Relaxed surfaces of W17As2In (I-4m2)

Miller indices refer to the conventional cell with roughly a = 3.2 Å, c = 66.4 Å. A slab's termination, or an adsorbate's site, needn't be the most stable one. Unless it was free, the lattice is the bulk crystal's, which may come from another functional.

A (112) slab (10 As, 5 In and 85 W atoms), relaxed in r2SCAN with the first 34 atoms held:
100
Lattice="4.4915 0 0 0 33.6678 0 0 0 25.571" pbc="T T F"
W 2.246 4.437 10.861
W 0 6.01 10.967
W 2.246 7.594 11.072
W 0 9.161 11.177
W 2.246 10.727 11.282
W 0 12.288 11.386
As 2.246 13.672 11.479
As 0 19.247 11.851
W 2.246 20.631 11.944
W 0 22.192 12.048
W 2.246 23.757 12.153
W 0 25.325 12.258
W 2.246 26.909 12.364
W 0 28.481 12.469
W 2.246 30.064 12.575
W 0 31.639 12.68
In 1.123 16.384 12.785
W 2.246 33.218 12.785
W 0 1.13 12.891
W 2.246 2.705 12.996
W 0 4.288 13.102
W 2.246 5.86 13.207
W 0 7.444 13.313
W 2.246 9.012 13.418
W 0 10.577 13.523
W 2.246 12.138 13.627
As 0 13.522 13.719
As 2.246 19.097 14.092
W 0 20.481 14.185
W 2.246 22.042 14.289
W 0 23.608 14.394
W 2.246 25.175 14.499
W 0 26.759 14.604
W 2.246 28.332 14.71
As 0.008 20.597 6.151
W 2.251 21.219 7.383
W 0.002 22.678 7.633
In 0.009 18.184 7.831
W 2.246 24.186 7.774
W 0.001 25.717 7.873
W 2.247 27.299 7.963
W 0 28.845 8.075
W 2.246 30.404 8.178
W 0.001 31.962 8.282
W 2.246 33.53 8.388
W 0 1.433 8.497
W 2.246 3.003 8.598
W 0.001 4.57 8.709
As 0 13.261 8.676
W 2.245 6.121 8.791
W 4.49 7.68 8.897
W 2.245 9.208 8.992
W 0 10.691 9.086
W 2.244 12.237 9.237
As 2.242 19.566 9.361
W 0.001 20.945 9.733
W 2.247 22.411 9.771
W 0.001 24.013 9.932
W 2.247 25.53 10.033
W 0 27.115 10.123
W 2.246 28.664 10.233
W 0 30.245 10.34
W 2.246 31.81 10.443
W 0 33.382 10.547
In 3.33 16.546 10.605
W 2.246 1.286 10.654
W 0 2.856 10.758
W 0 29.913 14.813
W 2.246 31.483 14.917
In 3.33 16.223 14.966
W 0 33.055 15.024
W 2.246 0.959 15.128
W 0 2.524 15.231
W 2.246 4.105 15.338
W 0 5.654 15.448
W 2.247 7.239 15.538
W 0.001 8.756 15.639
W 2.247 10.358 15.8
W 0.001 11.824 15.838
As 2.242 13.203 16.21
W 2.244 20.532 16.334
W 0 22.078 16.485
W 2.245 23.561 16.579
W 4.49 25.089 16.674
W 2.245 26.648 16.78
As 0 19.508 16.895
W 0.001 28.199 16.862
W 2.246 29.766 16.973
W 0 31.336 17.074
W 2.246 32.907 17.183
W 0.001 0.807 17.289
W 2.246 2.365 17.392
W 0 3.924 17.496
W 2.247 5.47 17.608
W 0.001 7.052 17.698
In 0.009 14.585 17.74
W 2.246 8.583 17.797
W 0.002 10.091 17.938
W 2.251 11.55 18.188
As 0.008 12.172 19.42

A (116) slab (10 As, 5 In and 85 W atoms), relaxed in r2SCAN with the first 56 atoms held:
100
Lattice="4.4915 0 0 0 34.2617 0 0 0 29.0544" pbc="T T F"
W 0 6.432 11.679
W 0 29.396 11.704
As 0 18.325 11.774
W 2.246 7.972 11.988
W 2.246 19.685 12.047
W 2.246 30.944 12.014
W 0 9.511 12.297
In 1.123 15.364 12.325
W 0 32.495 12.325
W 0 21.218 12.354
W 2.246 11.044 12.604
W 2.246 34.047 12.637
W 2.246 22.757 12.663
W 0 1.333 12.947
As 0 12.404 12.877
W 0 24.297 12.972
W 2.246 2.888 13.259
W 2.246 25.853 13.284
W 0 4.434 13.569
W 0 27.399 13.594
W 2.246 5.99 13.881
W 2.246 28.954 13.906
As 2.246 17.883 13.976
W 0 7.531 14.19
W 0 19.243 14.248
W 0 30.502 14.216
W 2.246 9.069 14.498
In 3.369 14.923 14.527
W 2.246 32.054 14.527
W 2.246 20.777 14.556
W 0 10.603 14.806
W 0 33.606 14.838
W 0 22.315 14.865
W 2.246 0.892 15.149
As 2.246 11.963 15.079
W 2.246 23.855 15.173
W 0 2.447 15.461
W 0 25.412 15.486
W 2.246 3.992 15.771
W 2.246 26.957 15.796
W 0 5.549 16.083
W 0 28.512 16.107
As 0 17.441 16.178
W 2.246 7.089 16.392
W 2.246 30.06 16.418
W 2.246 18.802 16.45
W 0 8.628 16.7
In 1.123 14.481 16.729
W 0 31.612 16.729
W 0 20.335 16.758
W 2.246 10.161 17.008
W 2.246 33.164 17.04
W 2.246 21.873 17.066
As 0 11.521 17.281
W 0 0.45 17.351
W 0 23.414 17.375
As 0.001 20.063 6.864
W 2.247 20.845 7.731
W 4.488 22.35 8.048
W 2.246 23.786 8.36
W 0.002 25.279 8.659
W 2.247 26.808 8.959
W 0 28.317 9.277
As 2.239 18.868 9.451
W 2.246 29.85 9.581
W 4.49 20.191 9.801
W 0 31.386 9.898
W 2.246 21.723 10.143
W 2.246 32.929 10.209
In 3.206 16.233 10.254
W 4.491 0.217 10.525
W 4.491 23.265 10.49
W 2.246 1.766 10.833
W 2.246 24.787 10.793
W 0 3.331 11.146
W 0 26.332 11.089
W 2.244 4.865 11.44
W 2.246 27.864 11.4
W 2.244 24.981 17.614
W 2.246 1.981 17.654
W 0 26.515 17.909
W 0 3.513 17.965
W 2.246 28.08 18.222
W 2.246 5.058 18.261
W 4.491 29.629 18.53
W 4.491 6.581 18.565
In 3.206 13.613 18.8
W 2.246 31.178 18.845
W 2.246 8.122 18.911
W 0 32.722 19.156
W 4.49 9.655 19.254
W 2.246 34.257 19.474
As 2.239 10.978 19.604
W 0 1.529 19.777
W 2.247 3.038 20.095
W 0.002 4.566 20.395
W 2.246 6.06 20.695
W 4.488 7.495 21.006
W 2.247 9.001 21.323
As 0.001 9.783 22.191

A (110) slab (10 As, 5 In and 85 W atoms), relaxed in r2SCAN with the first 40 atoms held:
100
Lattice="4.4915 0 0 -2.2457 33.5928 0 0 0 24.8458" pbc="T T F"
W 2.246 0 10.739
W 0 1.583 10.739
W 2.246 3.161 10.739
W 0 4.747 10.739
W 2.246 6.324 10.739
W 0 7.911 10.739
W 2.246 9.482 10.739
W 0 11.051 10.739
W 2.246 12.615 10.739
As 0 14.002 10.739
As 2.246 19.59 10.739
W 0 20.977 10.739
W 2.246 22.541 10.739
W 0 24.111 10.739
W 2.246 25.682 10.739
W 0 27.269 10.739
W 2.246 28.845 10.739
W 0 30.431 10.739
W 2.246 32.01 10.739
In -1.123 16.796 11.861
W 0 0 12.984
W 2.246 1.583 12.984
W 0 3.161 12.984
W 2.246 4.747 12.984
W 0 6.324 12.984
W 2.246 7.911 12.984
W 0 9.482 12.984
W 2.246 11.051 12.984
W 0 12.615 12.984
As 2.246 14.002 12.984
As 0 19.59 12.984
W 2.246 20.977 12.984
W 0 22.541 12.984
W 2.246 24.111 12.984
W 0 25.682 12.984
W 2.246 27.269 12.984
W 0 28.845 12.984
W 2.246 30.431 12.984
W 0 32.01 12.984
In 1.123 16.796 14.107
In -1.123 16.796 7.896
As 2.244 13.424 7.972
As 0.002 20.168 7.972
W 2.244 10.879 8.545
W 0.002 22.714 8.545
W 0 0 8.579
W 2.245 1.58 8.58
W 0 3.154 8.575
W 2.245 4.73 8.582
W -0.002 6.285 8.562
W 2.244 7.86 8.565
W 0 9.392 8.563
W -0.003 12.429 8.599
W 2.248 21.163 8.599
W 2.246 24.2 8.563
W 0.001 25.733 8.565
W 2.248 27.308 8.562
W 0 28.862 8.582
W 2.246 30.439 8.575
W 0 32.013 8.58
In 1.123 16.796 10.013
W 2.246 0 15.229
W 0 1.572 15.228
W 2.246 3.139 15.225
W 0 4.718 15.224
W 2.246 6.28 15.23
W -0.001 7.862 15.217
W 2.244 9.403 15.218
W 0.001 24.19 15.218
W 2.247 25.731 15.217
W 0 27.313 15.23
W 2.245 28.875 15.224
W 0 30.454 15.225
W 2.246 32.021 15.228
W -0.003 10.991 15.253
W 2.24 12.539 15.301
W 0.006 21.054 15.301
W 2.249 22.601 15.253
As -0.009 13.931 15.365
As 2.254 19.661 15.365
In -1.123 16.796 16.314
W 0 0 17.398
W 2.246 1.567 17.395
W 0 3.13 17.395
W 2.246 4.691 17.39
W 0.001 6.237 17.407
W 2.245 7.801 17.402
W -0.002 9.324 17.403
W 2.245 10.802 17.431
W 0.002 12.336 17.441
W 2.244 21.256 17.441
W 0.001 22.79 17.431
W 2.247 24.269 17.403
W 0.001 25.791 17.402
W 2.245 27.356 17.407
W 0 28.902 17.39
W 2.245 30.463 17.395
W 0 32.026 17.395
As 2.246 13.289 18.132
As 0 20.304 18.132
